Relaxed structures from a DFT study of XeF2 adsorbed on bare AlN(10-10)

They can include metastable forms and reference structures, such as a clean host or a free molecule. Learned potentials proposed many of the starting structures, and made any amorphous part.

A slab (Al48F2N48Xe), relaxed in r2SCAN+rVV10 with the first 48 atoms held:
99
Lattice="10.556 0 0 -4.6852 8.7729 0 0 0 30" pbc="T T F"
N 8.3 0.931 5.001
N 0.482 2.393 5
N 3.22 3.856 5
N 5.958 5.318 5
N -1.861 6.78 5
N 0.877 8.242 5
Al 1.306 0.851 5.201
Al 4.044 2.313 5.201
Al 6.782 3.775 5.202
Al -1.037 5.237 5.201
Al 1.701 6.699 5.201
Al 4.439 8.161 5.201
Al 6.656 0.716 5.763
N 3.024 0.928 5.84
Al -1.162 2.178 5.763
N 5.762 2.39 5.841
Al 1.576 3.64 5.763
N -2.057 3.853 5.841
Al 4.313 5.102 5.763
N 0.681 5.315 5.84
Al -3.505 6.564 5.763
N 3.419 6.777 5.84
Al -0.767 8.026 5.763
N -4.399 8.239 5.84
N 6.92 0.221 7.64
N -0.898 1.683 7.64
N 1.84 3.146 7.64
N 4.577 4.608 7.64
N -3.241 6.07 7.64
N -0.503 7.532 7.64
Al -0.009 0.019 7.68
Al 2.728 1.482 7.68
Al 5.466 2.944 7.681
Al -2.352 4.406 7.681
Al 0.386 5.868 7.68
Al 3.123 7.33 7.68
Al 5.277 0.003 8.512
N 1.644 0.218 8.535
Al 8.015 1.465 8.512
N 4.381 1.681 8.535
Al 0.197 2.927 8.512
N 7.119 3.143 8.536
Al 2.934 4.389 8.512
N -0.699 4.605 8.535
Al 5.673 5.851 8.512
N 2.038 6.067 8.535
Al -2.146 7.314 8.512
N 4.777 7.529 8.535
Al 1.374 0.744 10.341
N 8.291 0.948 10.316
Al 4.095 2.198 10.339
N 0.469 2.413 10.324
Al 6.838 3.663 10.343
N 3.211 3.877 10.321
Al -0.969 5.132 10.341
N 5.949 5.335 10.317
Al 1.753 6.586 10.337
N -1.874 6.8 10.324
Al 4.498 8.05 10.342
N 0.867 8.264 10.322
Al 6.65 0.748 11.198
N 3.011 0.954 11.217
Al 9.369 2.198 11.2
N 5.749 2.409 11.202
Al 1.56 3.673 11.184
N -2.066 3.872 11.206
Al 4.308 5.134 11.198
N 0.67 5.341 11.214
Al 7.027 6.585 11.201
N 3.407 6.795 11.204
Al -0.785 8.061 11.185
N -4.408 8.259 11.205
N 6.922 0.198 12.996
N -0.884 1.666 13.002
N 1.857 3.124 13.025
N 4.584 4.583 12.996
N -3.226 6.053 13.005
N -0.492 7.51 13.027
Al 0.038 0.038 13.055
Al 2.749 1.451 13.092
Al 5.427 2.911 13.052
Al -2.315 4.423 13.06
Al 0.412 5.844 13.081
Al 3.079 7.301 13.052
N 7.156 3.068 13.638
N 4.811 7.46 13.62
Al 5.231 0.114 13.675
Al 0.14 3.018 13.667
Al 2.892 4.501 13.674
Al -2.213 7.418 13.671
N -0.672 4.583 13.829
N 1.661 0.203 13.86
Al 8.014 1.454 13.892
N 4.389 1.655 13.863
Al 5.668 5.848 13.887
N 2.046 6.041 13.864
F 8.246 0.98 15.472
F 5.871 5.417 15.482
Xe -1.977 4.059 17.219

A slab (Al48F2N48Xe), relaxed in r2SCAN+rVV10 with the first 48 atoms held:
99
Lattice="10.556 0 0 -4.6852 8.7729 0 0 0 30" pbc="T T F"
N 8.3 0.931 5.001
N 0.482 2.393 5
N 3.22 3.856 5
N 5.958 5.318 5
N -1.861 6.78 5
N 0.877 8.242 5
Al 1.306 0.851 5.201
Al 4.044 2.313 5.201
Al 6.782 3.775 5.202
Al -1.037 5.237 5.201
Al 1.701 6.699 5.201
Al 4.439 8.161 5.201
Al 6.656 0.716 5.763
N 3.024 0.928 5.84
Al -1.162 2.178 5.763
N 5.762 2.39 5.841
Al 1.576 3.64 5.763
N -2.057 3.853 5.841
Al 4.313 5.102 5.763
N 0.681 5.315 5.84
Al -3.505 6.564 5.763
N 3.419 6.777 5.84
Al -0.767 8.026 5.763
N -4.399 8.239 5.84
N 6.92 0.221 7.64
N -0.898 1.683 7.64
N 1.84 3.146 7.64
N 4.577 4.608 7.64
N -3.241 6.07 7.64
N -0.503 7.532 7.64
Al -0.009 0.019 7.68
Al 2.728 1.482 7.68
Al 5.466 2.944 7.681
Al -2.352 4.406 7.681
Al 0.386 5.868 7.68
Al 3.123 7.33 7.68
Al 5.277 0.003 8.512
N 1.644 0.218 8.535
Al 8.015 1.465 8.512
N 4.381 1.681 8.535
Al 0.197 2.927 8.512
N 7.119 3.143 8.536
Al 2.934 4.389 8.512
N -0.699 4.605 8.535
Al 5.673 5.851 8.512
N 2.038 6.067 8.535
Al -2.146 7.314 8.512
N 4.777 7.529 8.535
Al 1.371 0.729 10.344
N 8.279 0.945 10.318
Al 4.115 2.197 10.343
N 0.472 2.413 10.323
Al 6.844 3.666 10.348
N 3.22 3.881 10.318
Al -0.981 5.133 10.339
N 5.96 5.343 10.328
Al 1.756 6.587 10.348
N -1.87 6.797 10.317
Al 4.495 8.038 10.342
N 0.855 8.254 10.327
Al 6.625 0.742 11.181
N 3.019 0.955 11.194
Al 9.366 2.203 11.158
N 5.758 2.419 11.222
Al 1.57 3.678 11.158
N -2.054 3.884 11.238
Al 4.308 5.142 11.181
N 0.654 5.33 11.238
Al -3.505 6.609 11.21
N 3.397 6.795 11.221
Al -0.805 8.052 11.21
N 6.137 8.258 11.194
N 6.916 0.186 13.022
N 9.635 1.631 12.974
N 1.896 3.135 12.974
N 4.609 4.591 13.022
N -3.207 6.077 13.032
N -0.527 7.508 13.032
Al 2.768 1.438 13.056
Al 5.49 2.91 13.103
Al 8.173 4.388 13.076
Al 0.417 5.884 13.076
Al 3.138 7.291 13.103
Al 5.875 8.735 13.056
Al 0.234 2.858 13.607
Al 5.194 0.103 13.673
Al 7.938 1.564 13.651
Al 2.895 4.508 13.652
Al 5.636 5.976 13.673
N 1.608 0.284 13.804
N 4.397 1.663 13.846
N 4.783 7.507 13.846
N 7.144 3.123 13.875
N -0.632 4.48 13.865
N 2.041 6.035 13.875
Al -2.224 7.461 13.946
F -1.916 6.883 15.499
Xe -0.577 4.38 16.097
F -0.459 4.162 18.123

A slab (Al48F2N48Xe), relaxed in r2SCAN+rVV10 with the first 48 atoms held:
99
Lattice="10.556 0 0 -4.6852 8.7729 0 0 0 30" pbc="T T F"
N 8.3 0.931 5.001
N 0.482 2.393 5
N 3.22 3.856 5
N 5.958 5.318 5
N -1.861 6.78 5
N 0.877 8.242 5
Al 1.306 0.851 5.201
Al 4.044 2.313 5.201
Al 6.782 3.775 5.202
Al -1.037 5.237 5.201
Al 1.701 6.699 5.201
Al 4.439 8.161 5.201
Al 6.656 0.716 5.763
N 3.024 0.928 5.84
Al -1.162 2.178 5.763
N 5.762 2.39 5.841
Al 1.576 3.64 5.763
N -2.057 3.853 5.841
Al 4.313 5.102 5.763
N 0.681 5.315 5.84
Al -3.505 6.564 5.763
N 3.419 6.777 5.84
Al -0.767 8.026 5.763
N -4.399 8.239 5.84
N 6.92 0.221 7.64
N -0.898 1.683 7.64
N 1.84 3.146 7.64
N 4.577 4.608 7.64
N -3.241 6.07 7.64
N -0.503 7.532 7.64
Al -0.009 0.019 7.68
Al 2.728 1.482 7.68
Al 5.466 2.944 7.681
Al -2.352 4.406 7.681
Al 0.386 5.868 7.68
Al 3.123 7.33 7.68
Al 5.277 0.003 8.512
N 1.644 0.218 8.535
Al 8.015 1.465 8.512
N 4.381 1.681 8.535
Al 0.197 2.927 8.512
N 7.119 3.143 8.536
Al 2.934 4.389 8.512
N -0.699 4.605 8.535
Al 5.673 5.851 8.512
N 2.038 6.067 8.535
Al -2.146 7.314 8.512
N 4.777 7.529 8.535
Al 1.363 0.743 10.335
N 8.292 0.953 10.325
Al 4.11 2.202 10.34
N 0.468 2.411 10.32
Al 6.836 3.658 10.341
N 3.205 3.874 10.325
Al -0.978 5.127 10.335
N 5.949 5.34 10.326
Al 1.766 6.592 10.341
N -1.869 6.799 10.316
Al 4.492 8.047 10.34
N 0.865 8.264 10.327
Al 6.644 0.751 11.196
N 3.008 0.948 11.209
Al -1.172 2.208 11.209
N 5.747 2.415 11.221
Al 1.548 3.662 11.196
N -2.063 3.876 11.206
Al 4.295 5.135 11.185
N 0.666 5.336 11.21
Al -3.509 6.601 11.195
N 3.405 6.802 11.223
Al -0.792 8.05 11.196
N -4.408 8.264 11.209
N 6.936 0.203 13.034
Al 2.796 1.507 13.034
N 9.66 1.665 13.021
N 1.846 3.126 13.006
Al 8.145 4.362 13.028
N 4.587 4.581 13.026
Al 0.453 5.895 13.035
N -3.224 6.054 13.001
N -0.495 7.513 13.007
Al 5.799 8.751 13.034
Al 5.488 2.909 13.102
Al 3.143 7.298 13.107
N -0.661 4.534 13.649
N 1.68 0.148 13.65
Al 5.215 0.106 13.67
Al 7.965 1.572 13.745
Al 2.868 4.493 13.67
Al 5.631 5.954 13.666
N 4.396 1.657 13.864
Al 0.211 2.898 13.907
N 7.126 3.13 13.858
N 2.052 6.046 13.867
Al -2.131 7.285 13.907
N 4.795 7.493 13.86
F 0.442 2.496 15.51
F -1.914 6.869 15.505
Xe 8.208 0.786 16.586

A slab (Al48F2N48Xe), relaxed in r2SCAN+rVV10 with the first 48 atoms held:
99
Lattice="10.556 0 0 -4.6852 8.7729 0 0 0 30" pbc="T T F"
N 8.3 0.931 5.001
N 0.482 2.393 5
N 3.22 3.856 5
N 5.958 5.318 5
N -1.861 6.78 5
N 0.877 8.242 5
Al 1.306 0.851 5.201
Al 4.044 2.313 5.201
Al 6.782 3.775 5.202
Al -1.037 5.237 5.201
Al 1.701 6.699 5.201
Al 4.439 8.161 5.201
Al 6.656 0.716 5.763
N 3.024 0.928 5.84
Al -1.162 2.178 5.763
N 5.762 2.39 5.841
Al 1.576 3.64 5.763
N -2.057 3.853 5.841
Al 4.313 5.102 5.763
N 0.681 5.315 5.84
Al -3.505 6.564 5.763
N 3.419 6.777 5.84
Al -0.767 8.026 5.763
N -4.399 8.239 5.84
N 6.92 0.221 7.64
N -0.898 1.683 7.64
N 1.84 3.146 7.64
N 4.577 4.608 7.64
N -3.241 6.07 7.64
N -0.503 7.532 7.64
Al -0.009 0.019 7.68
Al 2.728 1.482 7.68
Al 5.466 2.944 7.681
Al -2.352 4.406 7.681
Al 0.386 5.868 7.68
Al 3.123 7.33 7.68
Al 5.277 0.003 8.512
N 1.644 0.218 8.535
Al 8.015 1.465 8.512
N 4.381 1.681 8.535
Al 0.197 2.927 8.512
N 7.119 3.143 8.536
Al 2.934 4.389 8.512
N -0.699 4.605 8.535
Al 5.673 5.851 8.512
N 2.038 6.067 8.535
Al -2.146 7.314 8.512
N 4.777 7.529 8.535
Al 1.372 0.741 10.341
N 8.291 0.95 10.317
Al 4.098 2.197 10.341
N 0.468 2.413 10.327
Al 6.84 3.666 10.336
N 3.211 3.877 10.326
Al -0.971 5.127 10.341
N 5.948 5.337 10.317
Al 1.756 6.584 10.339
N -1.875 6.799 10.327
Al 4.498 8.052 10.335
N 0.868 8.264 10.325
Al 6.651 0.75 11.195
N 3.01 0.954 11.224
Al 9.367 2.201 11.199
N 5.754 2.415 11.209
Al 1.558 3.673 11.19
N 8.482 3.873 11.209
Al 4.308 5.136 11.197
N 0.669 5.341 11.221
Al 7.025 6.587 11.2
N 3.411 6.801 11.207
Al -0.785 8.059 11.189
N 6.142 8.259 11.209
Al 0.058 0.046 13.035
N 6.931 0.203 13.001
N 9.665 1.664 13.009
Al 5.41 2.902 13.036
N 1.854 3.121 13.035
Al -2.285 4.43 13.036
N 4.59 4.589 13.004
N 7.321 6.048 13.011
Al 3.065 7.29 13.032
N -0.49 7.508 13.034
Al 2.748 1.446 13.11
Al 0.406 5.834 13.105
N 4.814 7.459 13.647
Al 5.231 0.114 13.677
Al 0.131 3.029 13.678
N 7.16 3.067 13.659
Al 2.889 4.501 13.678
Al -2.212 7.413 13.68
N 1.657 0.193 13.863
Al 8.031 1.428 13.912
N 4.395 1.656 13.863
N -0.683 4.582 13.854
Al 5.683 5.824 13.91
N 2.053 6.043 13.86
F 8.251 0.963 15.493
F 5.882 5.402 15.506
Xe -2.076 3.98 17.361
